Relaxed structures from a DFT study of the reaction O-H* + InCp → O-In* + CpH (first ligand exchange) on hydroxylated bixbyite In2O3(111), with 3.4 bridging OH per nm²

They can include metastable forms and reference structures, such as a clean host or a free molecule. Learned potentials proposed many of the starting structures, and made any amorphous part.

A slab (C5H17In49O78), relaxed in r2SCAN+rVV10 with the first 49 atoms held:
149
Lattice="14.3236 0 0 -7.1618 12.4046 0 0 0 27.5" pbc="T T F"
H 4.276 0.312 6.001
H 11.913 3.546 6
H 5.291 8.563 6
H 0.086 6.326 6.257
H -1.729 9.163 6.256
H 1.632 9.319 6.257
O 4.125 0.157 6.938
O 12.12 3.493 6.937
O 5.232 8.755 6.94
O -0.043 6.332 7.211
O 1.694 9.202 7.21
O -1.659 9.272 7.21
O 3.449 5.996 7.621
O -3.697 6.417 7.621
O 0.241 12.394 7.621
O 8.838 3.029 7.812
O 5.363 3.233 7.812
O 7.277 6.14 7.812
O 10.528 0.131 7.859
O 2.008 3.218 7.858
O 8.942 9.053 7.859
In -1.904 5.331 8.169
In 3.492 8.091 8.17
In -1.595 11.385 8.169
In 3.666 1.933 8.328
In 7.031 1.986 8.265
In 10.812 2.209 8.328
In 9.084 5.096 8.264
In 5.364 5.319 8.264
In 7 8.26 8.328
In -0.003 8.269 8.389
In 1.7 5.216 8.525
In -3.497 8.32 8.525
In 1.79 11.269 8.525
In 0.347 2.245 8.673
In -5.394 10.978 8.673
In 5.04 11.583 8.672
O 1.87 0.644 8.817
O 12.826 1.298 8.816
O 6.782 10.46 8.818
O -0.257 4.351 9.133
O 3.517 10.007 9.134
O -3.268 10.448 9.133
O 5.279 0.783 9.196
O 11.002 4.181 9.196
O 5.197 7.437 9.195
O -1.653 7.294 9.305
O 1.667 7.327 9.305
O -0.021 10.185 9.306
O 7.31 2.236 10.338
O 5.434 4.952 10.343
O 8.721 5.215 10.34
O 10.554 1.847 10.543
O 3.487 2.338 10.544
O 7.433 8.199 10.545
O 1.949 4.89 10.709
O -3.901 8.285 10.7
O 1.951 11.648 10.699
O 0.291 2.022 10.859
O -5.556 11.134 10.86
O 5.26 11.633 10.866
In 6.895 10.182 11.141
In 2.054 0.867 11.166
In 5.416 1.28 11.21
In 12.539 1.34 11.173
In 10.511 4.05 11.212
In 5.549 7.063 11.201
In 0.001 4.14 11.316
In 7.164 4.116 11.345
In -3.568 10.338 11.312
In 3.553 10.336 11.293
In 1.77 6.952 11.418
In 8.765 1.2 11.479
In 3.817 4.202 11.469
In 8.919 6.998 11.45
In -2.047 7.395 11.454
In 0.252 10.5 11.453
O -0.273 6.267 11.816
O 1.883 9.031 11.816
O -1.602 9.523 11.797
O 5.179 9.036 11.946
O -1.928 3.387 11.976
O -3.264 12.384 11.963
O 6.876 0.059 12.154
O 10.834 5.947 12.157
O 3.734 6.444 12.17
O 5.61 3.049 12.413
O 8.889 3.338 12.395
O 6.957 5.994 12.381
O 12.644 0.906 13.329
O 1.655 0.963 13.33
O 7.222 10.422 13.342
O 9.128 0.845 13.495
O 0.303 3.958 13.497
O 3.394 4.049 13.52
O 8.973 7.497 13.488
O -3.867 10.193 13.508
O 3.575 10.635 13.518
O 0.349 10.236 13.832
O 1.483 7.057 13.911
O -1.868 7.622 13.854
In -0.344 6.033 13.99
In 2.082 9.131 14
In 5.366 9.514 14.025
In -1.761 9.695 13.978
In -1.681 3.041 14.128
In -3.666 12.34 14.122
In -7.156 12.392 14.223
In 7.318 0.011 14.349
In 3.343 6.018 14.269
In -3.629 6.345 14.345
In 7.42 6.212 14.364
In 10.834 0.174 14.502
In 1.882 2.898 14.48
In 8.994 2.928 14.461
In 5.227 3.121 14.485
In 8.794 9.315 14.502
O -1.987 5.036 14.805
O -1.79 11.627 14.808
O 7.057 2.152 14.939
O 9.032 5.025 14.932
O 3.87 8.12 14.96
O 3.658 1.831 15.088
O 10.911 2.249 15.078
O 5.425 5.484 15.148
O 6.783 8.205 15.13
O 0.018 1.928 15.419
O -5.518 11.379 15.442
O 5.477 11.404 15.4
O 2.109 4.773 15.71
O -4.176 8.104 15.748
O 1.946 11.862 15.728
In 5.3 7.299 16.337
H 5.578 11.17 16.333
H -0.137 1.942 16.371
H -5.451 11.492 16.398
H 2.276 4.74 16.657
H -4.377 7.923 16.672
H 1.893 12.082 16.664
C 5.098 9.168 18.42
H 4.112 9.607 18.362
C 6.307 9.827 18.417
H 6.444 10.9 18.355
C 5.369 7.741 18.53
C 7.363 8.873 18.557
H 8.418 9.109 18.581
C 6.817 7.616 18.658
H 7.346 6.685 18.804
H 4.675 7.046 18.992

A slab (C5H17In49O78), relaxed in r2SCAN+rVV10 with the first 49 atoms held:
149
Lattice="14.3236 0 0 -7.1618 12.4046 0 0 0 27.5" pbc="T T F"
H 4.276 0.312 6.001
H 11.913 3.546 6
H 5.291 8.563 6
H 0.086 6.326 6.257
H -1.729 9.163 6.256
H 1.632 9.319 6.257
O 4.125 0.157 6.938
O 12.12 3.493 6.937
O 5.232 8.755 6.94
O -0.043 6.332 7.211
O 1.694 9.202 7.21
O -1.659 9.272 7.21
O 3.449 5.996 7.621
O -3.697 6.417 7.621
O 0.241 12.394 7.621
O 8.838 3.029 7.812
O 5.363 3.233 7.812
O 7.277 6.14 7.812
O 10.528 0.131 7.859
O 2.008 3.218 7.858
O 8.942 9.053 7.859
In -1.904 5.331 8.169
In 3.492 8.091 8.17
In -1.595 11.385 8.169
In 3.666 1.933 8.328
In 7.031 1.986 8.265
In 10.812 2.209 8.328
In 9.084 5.096 8.264
In 5.364 5.319 8.264
In 7 8.26 8.328
In -0.003 8.269 8.389
In 1.7 5.216 8.525
In -3.497 8.32 8.525
In 1.79 11.269 8.525
In 0.347 2.245 8.673
In -5.394 10.978 8.673
In 5.04 11.583 8.672
O 1.87 0.644 8.817
O 12.826 1.298 8.816
O 6.782 10.46 8.818
O -0.257 4.351 9.133
O 3.517 10.007 9.134
O -3.268 10.448 9.133
O 5.279 0.783 9.196
O 11.002 4.181 9.196
O 5.197 7.437 9.195
O -1.653 7.294 9.305
O 1.667 7.327 9.305
O -0.021 10.185 9.306
O 7.311 2.238 10.338
O 5.441 4.953 10.342
O 8.722 5.219 10.341
O 10.555 1.848 10.541
O 3.488 2.337 10.541
O 7.435 8.199 10.547
O 1.947 4.889 10.707
O -3.902 8.285 10.702
O 1.952 11.647 10.699
O 0.292 2.021 10.86
O -5.557 11.134 10.862
O 5.26 11.633 10.866
In 6.894 10.182 11.141
In 2.054 0.867 11.164
In 5.419 1.281 11.209
In 12.539 1.341 11.172
In 10.511 4.052 11.212
In 5.551 7.064 11.201
In 0.001 4.14 11.315
In 7.167 4.119 11.349
In -3.566 10.34 11.31
In 3.554 10.335 11.296
In 1.767 6.952 11.417
In 8.766 1.199 11.475
In 3.818 4.202 11.459
In 8.918 6.999 11.458
In -2.049 7.395 11.453
In 0.255 10.498 11.454
O -0.276 6.265 11.814
O 1.884 9.03 11.819
O -1.601 9.523 11.798
O 5.182 9.037 11.948
O -1.929 3.388 11.976
O -3.262 12.386 11.96
O 6.876 0.056 12.154
O 10.831 5.948 12.161
O 3.733 6.438 12.157
O 5.613 3.05 12.411
O 8.891 3.338 12.394
O 6.96 5.999 12.389
O 12.647 0.907 13.327
O 1.657 0.961 13.33
O 7.219 10.42 13.351
O 9.129 0.846 13.49
O 0.302 3.958 13.498
O 3.391 4.04 13.506
O 8.972 7.5 13.501
O -3.866 10.202 13.505
O 3.574 10.633 13.522
O 0.353 10.231 13.839
O 1.481 7.052 13.903
O -1.866 7.62 13.854
In -0.347 6.032 13.989
In 2.086 9.124 14.005
In 5.368 9.511 14.03
In -1.759 9.693 13.976
In -1.682 3.04 14.128
In -3.659 12.345 14.117
In -7.155 12.395 14.226
In 7.319 0.011 14.349
In 3.336 6.007 14.251
In -3.629 6.339 14.348
In 7.416 6.218 14.379
In 10.832 0.175 14.497
In 1.882 2.897 14.476
In 8.992 2.928 14.46
In 5.229 3.124 14.482
In 8.8 9.323 14.501
O -1.986 5.035 14.81
O -1.789 11.625 14.809
O 7.057 2.151 14.938
O 9.028 5.024 14.93
O 3.887 8.103 14.901
O 3.66 1.833 15.089
O 10.91 2.249 15.078
O 5.42 5.47 15.144
O 6.785 8.201 15.181
O 0.019 1.927 15.419
O 5.47 11.416 15.403
O -5.522 11.378 15.45
O 2.11 4.771 15.706
O -4.177 8.099 15.732
O 1.933 11.885 15.735
In 5.248 7.283 16.333
H 5.504 11.203 16.344
H -0.135 1.943 16.371
H -5.453 11.506 16.403
H 2.35 4.716 16.636
H -4.142 8.062 16.692
H 1.866 12.14 16.661
H 1.812 9.079 17.924
H 3.799 10.852 17.971
C 2.85 8.842 18.115
C 3.917 9.789 18.131
H 2.805 6.666 18.441
C 3.361 7.588 18.358
C 5.102 9.13 18.379
C 4.808 7.705 18.486
H 6.084 9.565 18.499
H 5.411 7.019 19.072

A slab (C5H17In49O78), relaxed in r2SCAN+rVV10 with the first 49 atoms held:
149
Lattice="14.3236 0 0 -7.1618 12.4046 0 0 0 27.5" pbc="T T F"
H 4.276 0.312 6.001
H 11.913 3.546 6
H 5.291 8.563 6
H 0.086 6.326 6.257
H -1.729 9.163 6.256
H 1.632 9.319 6.257
O 4.125 0.157 6.938
O 12.12 3.493 6.937
O 5.232 8.755 6.94
O -0.043 6.332 7.211
O 1.694 9.202 7.21
O -1.659 9.272 7.21
O 3.449 5.996 7.621
O -3.697 6.417 7.621
O 0.241 12.394 7.621
O 8.838 3.029 7.812
O 5.363 3.233 7.812
O 7.277 6.14 7.812
O 10.528 0.131 7.859
O 2.008 3.218 7.858
O 8.942 9.053 7.859
In -1.904 5.331 8.169
In 3.492 8.091 8.17
In -1.595 11.385 8.169
In 3.666 1.933 8.328
In 7.031 1.986 8.265
In 10.812 2.209 8.328
In 9.084 5.096 8.264
In 5.364 5.319 8.264
In 7 8.26 8.328
In -0.003 8.269 8.389
In 1.7 5.216 8.525
In -3.497 8.32 8.525
In 1.79 11.269 8.525
In 0.347 2.245 8.673
In -5.394 10.978 8.673
In 5.04 11.583 8.672
O 1.87 0.644 8.817
O 12.826 1.298 8.816
O 6.782 10.46 8.818
O -0.257 4.351 9.133
O 3.517 10.007 9.134
O -3.268 10.448 9.133
O 5.279 0.783 9.196
O 11.002 4.181 9.196
O 5.197 7.437 9.195
O -1.653 7.294 9.305
O 1.667 7.327 9.305
O -0.021 10.185 9.306
O 7.31 2.239 10.338
O 5.442 4.953 10.342
O 8.723 5.22 10.341
O 10.554 1.847 10.54
O 3.488 2.337 10.541
O 7.435 8.2 10.547
O 1.946 4.888 10.706
O -3.901 8.286 10.703
O 1.954 11.647 10.7
O 0.29 2.02 10.859
O -5.557 11.133 10.863
O 5.26 11.632 10.868
In 6.895 10.182 11.144
In 2.054 0.867 11.164
In 5.419 1.282 11.209
In 12.538 1.341 11.171
In 10.51 4.053 11.211
In 5.551 7.064 11.201
In 0 4.138 11.313
In 7.167 4.12 11.349
In -3.564 10.34 11.31
In 3.556 10.335 11.298
In 1.766 6.952 11.417
In 8.765 1.2 11.473
In 3.817 4.202 11.459
In 8.918 7.001 11.46
In -2.047 7.394 11.453
In 0.256 10.5 11.453
O -0.278 6.262 11.811
O 1.885 9.032 11.818
O -1.597 9.522 11.8
O -1.932 3.387 11.974
O 5.183 9.036 11.952
O -3.262 12.386 11.959
O 6.875 0.056 12.154
O 10.83 5.95 12.163
O 3.733 6.436 12.153
O 5.612 3.051 12.412
O 8.89 3.339 12.393
O 6.964 6.003 12.388
O 12.645 0.907 13.326
O 1.655 0.96 13.328
O 7.218 10.417 13.359
O 9.13 0.846 13.486
O 0.298 3.951 13.492
O 3.385 4.038 13.505
O 8.973 7.502 13.504
O -3.862 10.201 13.505
O 3.578 10.629 13.533
O 1.479 7.053 13.889
O -1.86 7.619 13.857
O 0.361 10.236 13.851
In -0.343 6.026 13.987
In 2.087 9.117 14.003
In 5.369 9.501 14.037
In -1.754 9.693 13.979
In -1.683 3.04 14.125
In -3.657 12.345 14.116
In 3.331 6.005 14.247
In -7.156 12.395 14.224
In -3.624 6.34 14.349
In 7.321 0.014 14.351
In 7.42 6.217 14.378
In 10.831 0.177 14.496
In 1.88 2.893 14.476
In 8.993 2.93 14.458
In 5.229 3.131 14.484
In 8.805 9.325 14.504
O -1.983 5.034 14.812
O -1.788 11.626 14.808
O 7.058 2.153 14.937
O 9.033 5.025 14.93
O 3.892 8.084 14.896
O 3.661 1.834 15.087
O 10.91 2.251 15.077
O 5.429 5.453 15.129
O 6.786 8.199 15.195
O 0.019 1.925 15.421
O -5.514 11.385 15.447
O 5.469 11.421 15.411
O 2.084 4.78 15.678
O -4.171 8.1 15.733
O 1.939 11.917 15.76
In 5.248 7.26 16.333
H -0.134 1.942 16.372
H 5.518 11.264 16.362
H -5.426 11.524 16.397
H 2.224 4.819 16.628
H 1.878 12.284 16.649
H -4.119 8.075 16.692
H 2.566 10.023 17.743
H 1.464 7.591 17.794
C 2.498 7.812 18.021
C 3.084 9.11 18.004
C 3.468 6.884 18.34
C 4.424 9 18.314
H 5.139 9.804 18.425
H 3.344 5.821 18.491
C 4.735 7.593 18.492
H 5.559 7.225 19.093

A slab (C5H17In49O78), relaxed in r2SCAN+rVV10 with the first 49 atoms held:
149
Lattice="14.3236 0 0 -7.1618 12.4046 0 0 0 27.5" pbc="T T F"
H 4.276 0.312 6.001
H 11.913 3.546 6
H 5.291 8.563 6
H 0.086 6.326 6.257
H -1.729 9.163 6.256
H 1.632 9.319 6.257
O 4.125 0.157 6.938
O 12.12 3.493 6.937
O 5.232 8.755 6.94
O -0.043 6.332 7.211
O 1.694 9.202 7.21
O -1.659 9.272 7.21
O 3.449 5.996 7.622
O -3.696 6.416 7.621
O 0.241 12.394 7.621
O 8.838 3.029 7.812
O 5.363 3.233 7.812
O 7.277 6.14 7.812
O 10.528 0.13 7.859
O 2.008 3.218 7.858
O 8.942 9.052 7.859
In -1.904 5.331 8.169
In 3.492 8.091 8.17
In -1.595 11.385 8.169
In 3.666 1.933 8.328
In 7.031 1.986 8.265
In 10.812 2.209 8.328
In 9.084 5.096 8.264
In 5.364 5.319 8.264
In 7 8.26 8.328
In -0.003 8.269 8.389
In 1.7 5.216 8.525
In -3.497 8.32 8.525
In 1.79 11.269 8.525
In 0.347 2.245 8.673
In -5.394 10.978 8.673
In 5.04 11.583 8.672
O 1.87 0.644 8.817
O 12.826 1.298 8.816
O 6.782 10.46 8.818
O -0.257 4.351 9.133
O 3.517 10.007 9.134
O -3.268 10.448 9.133
O 5.279 0.783 9.196
O 11.002 4.181 9.196
O 5.198 7.437 9.195
O -1.653 7.294 9.305
O 1.667 7.327 9.305
O -0.021 10.185 9.306
O 7.315 2.246 10.327
O 5.45 4.949 10.328
O 8.718 5.213 10.328
O 10.551 1.841 10.525
O 3.478 2.341 10.52
O 7.447 8.216 10.527
O 1.945 4.886 10.689
O -3.91 8.279 10.688
O 1.957 11.642 10.694
O 0.292 2.022 10.848
O -5.56 11.14 10.845
O 5.257 11.642 10.849
In 2.057 0.872 11.166
In 5.416 1.281 11.205
In 12.535 1.344 11.169
In 10.502 4.049 11.207
In 5.567 7.068 11.204
In 6.887 10.186 11.16
In 0.003 4.139 11.314
In -3.583 10.333 11.31
In 3.567 10.334 11.316
In 7.164 4.132 11.367
In 8.76 1.199 11.467
In 3.821 4.212 11.451
In 1.788 6.927 11.452
In 8.904 6.987 11.466
In -2.06 7.393 11.454
In 0.26 10.491 11.46
O -0.288 6.255 11.775
O 1.89 9.021 11.789
O -1.611 9.531 11.771
O -1.93 3.388 11.944
O 5.19 9.035 11.948
O -3.266 12.384 11.946
O 6.875 0.054 12.134
O 10.84 5.932 12.133
O 3.767 6.433 12.145
O 5.595 3.045 12.368
O 8.889 3.328 12.378
O 6.994 6.031 12.377
O 12.647 0.936 13.307
O 1.65 0.976 13.309
O 7.189 10.487 13.304
O 3.319 4.056 13.447
O 9.135 0.844 13.465
O 0.27 3.952 13.492
O 9.018 7.485 13.47
O -3.889 10.2 13.485
O 3.602 10.634 13.508
O 1.504 6.971 13.816
O -1.862 7.622 13.798
O 0.352 10.21 13.789
In -0.353 6.037 13.952
In 2.082 9.084 13.971
In -1.784 9.686 13.954
In -1.693 3.055 14.106
In 5.381 9.436 14.084
In -3.673 12.339 14.109
In -0.001 0.004 14.212
In 7.325 0.011 14.334
In 3.496 6.018 14.312
In 10.65 6.343 14.331
In 5.234 3.157 14.443
In 7.284 6.283 14.449
In 10.833 0.175 14.476
In 1.891 2.917 14.458
In 8.965 2.946 14.456
In 8.751 9.297 14.47
O -2.007 5.057 14.77
O -1.789 11.608 14.777
O 7.047 2.126 14.872
O 8.955 5.047 14.889
O 5.46 5.234 14.891
O 3.791 8.134 14.853
O 3.678 1.833 15.036
O 10.898 2.273 15.026
O 6.895 8.299 15.037
O 0.03 1.942 15.399
O -5.501 11.403 15.402
O 5.47 11.473 15.391
O 2.21 4.743 15.712
O -4.108 8.13 15.685
O 1.913 12.021 15.698
H 0.437 9.342 16.11
H 5.502 11.302 16.341
H -0.113 1.951 16.352
H -5.431 11.517 16.356
H 1.327 6.801 16.461
H 1.902 11.502 16.509
H 2.46 4.663 16.637
H -4.134 8.04 16.642
C 0.98 8.953 16.964
In 3.772 8.825 17.144
C 1.4 7.617 17.165
C 1.234 9.679 18.16
H 0.975 10.713 18.344
C 1.931 7.526 18.476
H 2.301 6.628 18.949
C 1.805 8.801 19.09
H 2.111 9.051 20.095

A slab (H11In49O78), relaxed in r2SCAN+rVV10 with the first 49 atoms held:
138
Lattice="14.3236 0 0 -7.1618 12.4046 0 0 0 27.5" pbc="T T F"
H 4.276 0.312 6.001
H 11.913 3.546 6
H 5.291 8.563 6
H 0.086 6.326 6.257
H -1.729 9.163 6.256
H 1.632 9.319 6.257
O 4.125 0.157 6.938
O 12.12 3.493 6.937
O 5.232 8.755 6.94
O -0.043 6.332 7.211
O 1.694 9.202 7.21
O -1.659 9.272 7.21
O 3.449 5.996 7.621
O -3.697 6.417 7.621
O 0.241 12.394 7.621
O 8.838 3.029 7.812
O 5.363 3.233 7.812
O 7.277 6.14 7.812
O 10.528 0.131 7.859
O 2.008 3.218 7.858
O 8.942 9.053 7.859
In -1.904 5.331 8.169
In 3.492 8.091 8.17
In -1.595 11.385 8.169
In 3.666 1.933 8.328
In 7.031 1.986 8.265
In 10.812 2.209 8.328
In 9.084 5.096 8.264
In 5.364 5.319 8.264
In 7 8.26 8.328
In -0.003 8.269 8.389
In 1.7 5.216 8.525
In -3.497 8.32 8.525
In 1.79 11.269 8.525
In 0.347 2.245 8.673
In -5.394 10.978 8.673
In 5.04 11.583 8.672
O 1.87 0.644 8.817
O 12.826 1.298 8.816
O 6.782 10.46 8.818
O -0.257 4.351 9.133
O 3.517 10.007 9.134
O -3.268 10.448 9.133
O 5.279 0.783 9.196
O 11.002 4.181 9.196
O 5.197 7.437 9.195
O -1.653 7.294 9.305
O 1.667 7.327 9.305
O -0.021 10.185 9.306
O 7.32 2.24 10.335
O 5.449 4.943 10.331
O 8.717 5.21 10.335
O 10.55 1.846 10.528
O 3.476 2.339 10.533
O 7.449 8.203 10.522
O 1.941 4.881 10.693
O -3.911 8.278 10.7
O 1.945 11.656 10.678
O -5.545 11.14 10.835
O 5.264 11.647 10.843
O 0.29 2.018 10.851
In 6.9 10.185 11.135
In 2.051 0.87 11.187
In 5.422 1.282 11.208
In 12.535 1.344 11.177
In 10.502 4.048 11.211
In 5.56 7.061 11.201
In 0 4.135 11.315
In -3.568 10.337 11.306
In 3.551 10.345 11.287
In 7.164 4.13 11.373
In 8.77 1.198 11.491
In 3.817 4.214 11.468
In 1.782 6.924 11.451
In 8.896 6.985 11.475
In -2.061 7.39 11.459
In 0.262 10.492 11.457
O -0.297 6.248 11.779
O 1.875 9.019 11.763
O -1.603 9.526 11.773
O 5.185 9.045 11.899
O -1.934 3.393 11.956
O -3.261 12.388 11.952
O 6.883 0.052 12.146
O 3.761 6.426 12.134
O 10.818 5.942 12.15
O 5.601 3.043 12.38
O 8.892 3.327 12.39
O 6.982 6.035 12.393
O 1.629 0.937 13.34
O 12.648 0.933 13.31
O 7.252 10.43 13.259
O 3.548 10.67 13.43
O 9.167 0.833 13.494
O 0.276 3.94 13.49
O 3.334 4.071 13.476
O 8.951 7.474 13.504
O -3.857 10.195 13.483
O 1.492 6.984 13.818
O -1.87 7.615 13.809
O 0.363 10.198 13.802
In 2.106 9.09 13.947
In -0.344 6.022 13.958
In 5.331 9.491 13.995
In -1.758 9.683 13.957
In -1.683 3.032 14.124
In -3.668 12.343 14.111
In 3.497 6.06 14.325
In 10.65 6.332 14.339
In 7.115 12.345 14.25
In 0.188 12.399 14.337
In 8.789 9.315 14.447
In 10.889 0.123 14.517
In 1.891 2.915 14.467
In 8.991 2.926 14.464
In 5.245 3.168 14.453
In 7.283 6.289 14.469
O -2.003 5.043 14.774
O 3.819 8.163 14.755
O -1.777 11.61 14.777
O 7.061 2.119 14.885
O 8.96 5.041 14.899
O 5.475 5.257 14.91
O 3.683 1.838 15.035
O 10.914 2.243 15.069
O 6.88 8.405 15.188
O 0.017 1.928 15.404
O 5.527 11.278 15.368
O -5.49 11.369 15.433
O 2.176 4.778 15.696
O -4.103 8.122 15.693
O 1.946 11.838 15.696
H -0.146 1.93 16.354
H -5.38 11.498 16.382
H 2.343 4.748 16.642
H -4.215 7.991 16.639
H 1.896 11.967 16.648
In 6.219 9.801 16.93

A slab (H11In49O78), relaxed in r2SCAN+rVV10 with the first 49 atoms held:
138
Lattice="14.3236 0 0 -7.1618 12.4046 0 0 0 27.5" pbc="T T F"
H 4.276 0.312 6.001
H 11.913 3.546 6
H 5.291 8.563 6
H 0.086 6.326 6.257
H -1.729 9.163 6.256
H 1.632 9.319 6.257
O 4.125 0.157 6.938
O 12.12 3.493 6.937
O 5.232 8.755 6.94
O -0.043 6.332 7.211
O 1.694 9.202 7.21
O -1.659 9.272 7.21
O 3.449 5.996 7.621
O -3.697 6.417 7.621
O 0.241 12.394 7.621
O 8.838 3.029 7.812
O 5.363 3.233 7.812
O 7.277 6.14 7.812
O 10.528 0.131 7.859
O 2.008 3.218 7.858
O 8.942 9.053 7.859
In -1.904 5.331 8.169
In 3.492 8.091 8.17
In -1.595 11.385 8.169
In 3.666 1.933 8.328
In 7.031 1.986 8.265
In 10.812 2.209 8.328
In 9.084 5.096 8.264
In 5.364 5.319 8.264
In 7 8.26 8.328
In -0.003 8.269 8.389
In 1.7 5.216 8.525
In -3.497 8.32 8.525
In 1.79 11.269 8.525
In 0.347 2.245 8.673
In -5.394 10.978 8.673
In 5.04 11.583 8.672
O 1.87 0.644 8.817
O 12.826 1.298 8.816
O 6.782 10.46 8.818
O -0.257 4.351 9.133
O 3.517 10.007 9.134
O -3.268 10.448 9.133
O 5.279 0.783 9.196
O 11.002 4.181 9.196
O 5.197 7.437 9.195
O -1.653 7.294 9.305
O 1.667 7.327 9.305
O -0.021 10.185 9.306
O 7.314 2.245 10.334
O 5.441 4.932 10.333
O 8.713 5.208 10.332
O 10.542 1.846 10.519
O 3.481 2.339 10.526
O 7.448 8.218 10.536
O 1.957 4.891 10.678
O -3.908 8.282 10.691
O 1.964 11.646 10.706
O 0.291 2.023 10.843
O 5.255 11.631 10.841
O -5.569 11.136 10.858
In 12.532 1.341 11.145
In 2.056 0.876 11.176
In 5.415 1.278 11.21
In 10.498 4.055 11.204
In 5.564 7.032 11.191
In 6.884 10.191 11.181
In 0.015 4.156 11.29
In -3.585 10.334 11.315
In 3.574 10.335 11.311
In 7.158 4.124 11.379
In 8.763 1.206 11.474
In 3.808 4.2 11.492
In 1.796 6.93 11.457
In 8.903 6.988 11.47
In -2.059 7.399 11.452
In 0.268 10.489 11.463
O -0.288 6.279 11.756
O 1.908 9.033 11.787
O -1.606 9.538 11.778
O -1.925 3.394 11.911
O 5.183 9.008 11.901
O -3.259 12.376 11.947
O 6.896 0.06 12.146
O 10.838 5.938 12.13
O 3.768 6.406 12.151
O 5.592 3.034 12.389
O 8.898 3.332 12.397
O 6.997 6.024 12.383
O 12.575 0.914 13.257
O 1.65 0.959 13.301
O 0.303 4.01 13.427
O 7.088 10.511 13.381
O 9.158 0.885 13.491
O 3.291 4.027 13.493
O 9.012 7.482 13.477
O -3.901 10.194 13.49
O 3.671 10.616 13.548
O 1.485 6.989 13.802
O -1.869 7.628 13.81
O 0.373 10.209 13.803
In -0.35 6.042 13.941
In -1.611 3.055 14.028
In 2.103 9.076 13.972
In 5.36 9.262 14.018
In -1.778 9.692 13.956
In -3.699 12.34 14.117
In 7.321 0.011 14.339
In -0.033 0.079 14.253
In 3.471 6.007 14.343
In 10.657 6.348 14.328
In 10.834 0.147 14.45
In 1.811 2.905 14.526
In 8.986 2.942 14.477
In 5.202 3.136 14.465
In 7.286 6.244 14.459
In 8.735 9.302 14.481
O -2.009 5.038 14.742
O 3.774 8.097 14.785
O -1.794 11.613 14.767
O 7.057 2.119 14.896
O 8.978 5.03 14.908
O 5.463 5.209 14.89
O 6.902 8.264 15.041
O 3.646 1.82 15.067
O 10.986 2.25 15.167
O -0.106 1.998 15.34
O -5.524 11.4 15.406
O 2.134 4.79 15.703
O -4.125 8.126 15.703
O 1.908 11.884 15.687
O 5.417 12.02 15.731
H 5.368 11.311 16.383
H -5.456 11.535 16.358
H 1.848 12.04 16.633
H 2.25 4.785 16.657
H -4.218 7.999 16.651
In 12.598 1.835 16.927

A slab (H11In49O78), relaxed in r2SCAN+rVV10 with the first 49 atoms held:
138
Lattice="14.3236 0 0 -7.1618 12.4046 0 0 0 27.5" pbc="T T F"
H 4.276 0.312 6.001
H 11.913 3.546 6
H 5.291 8.563 6
H 0.086 6.326 6.257
H -1.729 9.163 6.256
H 1.632 9.319 6.257
O 4.125 0.157 6.938
O 12.12 3.493 6.937
O 5.232 8.755 6.94
O -0.043 6.332 7.211
O 1.694 9.202 7.21
O -1.659 9.272 7.21
O 3.449 5.996 7.622
O -3.696 6.416 7.621
O 0.241 12.394 7.621
O 8.838 3.029 7.812
O 5.363 3.233 7.812
O 7.277 6.14 7.812
O 10.528 0.13 7.859
O 2.008 3.218 7.858
O 8.942 9.052 7.859
In -1.904 5.331 8.169
In 3.492 8.091 8.17
In -1.595 11.385 8.169
In 3.666 1.933 8.328
In 7.031 1.986 8.265
In 10.812 2.209 8.328
In 9.084 5.096 8.264
In 5.364 5.319 8.264
In 7 8.26 8.328
In -0.003 8.269 8.389
In 1.7 5.216 8.525
In -3.497 8.32 8.525
In 1.79 11.269 8.525
In 0.347 2.245 8.673
In -5.394 10.978 8.673
In 5.04 11.583 8.672
O 1.87 0.644 8.817
O 12.826 1.298 8.816
O 6.782 10.46 8.818
O -0.257 4.351 9.133
O 3.517 10.007 9.134
O -3.268 10.448 9.133
O 5.279 0.783 9.196
O 11.002 4.181 9.196
O 5.198 7.437 9.195
O -1.653 7.294 9.305
O 1.667 7.327 9.305
O -0.021 10.185 9.306
O 7.324 2.228 10.34
O 5.447 4.94 10.33
O 8.722 5.186 10.339
O 10.543 1.832 10.548
O 3.471 2.351 10.527
O 7.454 8.203 10.519
O 1.942 4.891 10.687
O -3.901 8.275 10.693
O 1.952 11.653 10.704
O 0.299 2.032 10.839
O -5.55 11.14 10.833
O 5.265 11.647 10.842
In 2.045 0.869 11.175
In 5.385 1.31 11.187
In 12.549 1.351 11.153
In 10.496 4.033 11.209
In 5.567 7.075 11.211
In 6.896 10.178 11.163
In 0.001 4.149 11.306
In -3.579 10.335 11.313
In 3.576 10.331 11.309
In 7.159 4.116 11.368
In 0.266 10.48 11.438
In 8.771 1.183 11.532
In 3.811 4.231 11.467
In 1.782 6.934 11.456
In 8.905 6.976 11.463
In -2.061 7.388 11.459
O -0.289 6.261 11.774
O 1.859 9.034 11.778
O -1.593 9.538 11.787
O -1.927 3.401 11.925
O 5.198 9.042 11.951
O -3.271 12.392 11.956
O 6.85 0.053 12.083
O 10.838 5.916 12.132
O 3.76 6.438 12.133
O 5.594 3.04 12.389
O 8.886 3.26 12.395
O 6.995 6.015 12.374
O 1.613 0.967 13.316
O 12.677 0.974 13.275
O 7.254 10.456 13.267
O 3.562 10.673 13.446
O 0.27 3.964 13.476
O 3.31 4.091 13.467
O 9.027 7.463 13.465
O -3.877 10.181 13.473
O 9.057 0.743 13.64
O 1.488 7.009 13.809
O -1.861 7.62 13.794
O 0.36 10.266 13.898
In -0.338 6.042 13.959
In 2.106 9.114 13.952
In -1.786 9.678 13.966
In -1.679 3.073 14.089
In 5.383 9.47 14.122
In -3.744 12.336 14.113
In 7.121 0.076 14.2
In 7.134 12.358 14.242
In 3.491 6.086 14.335
In 10.652 6.334 14.33
In 10.958 0.173 14.431
In 7.274 6.291 14.449
In 1.872 2.935 14.464
In 8.947 2.946 14.48
In 5.184 3.197 14.455
In 8.752 9.282 14.452
O -1.995 5.067 14.779
O 3.788 8.18 14.786
O -1.858 11.614 14.785
O 7.003 2.13 14.9
O 8.943 5.037 14.89
O 5.451 5.254 14.894
O 3.652 1.842 15.031
O 10.893 2.294 14.972
O 6.915 8.293 15.034
O 5.533 11.386 15.317
O 0.017 1.959 15.395
O -5.46 11.392 15.399
O 2.163 4.801 15.687
O -4.088 8.124 15.685
H -0.121 1.975 16.349
O 2.973 11.799 16.286
H -5.414 11.495 16.356
H 2.297 4.794 16.638
H -4.211 7.99 16.629
H 2.417 12.393 16.802
In 4.789 10.983 17.321
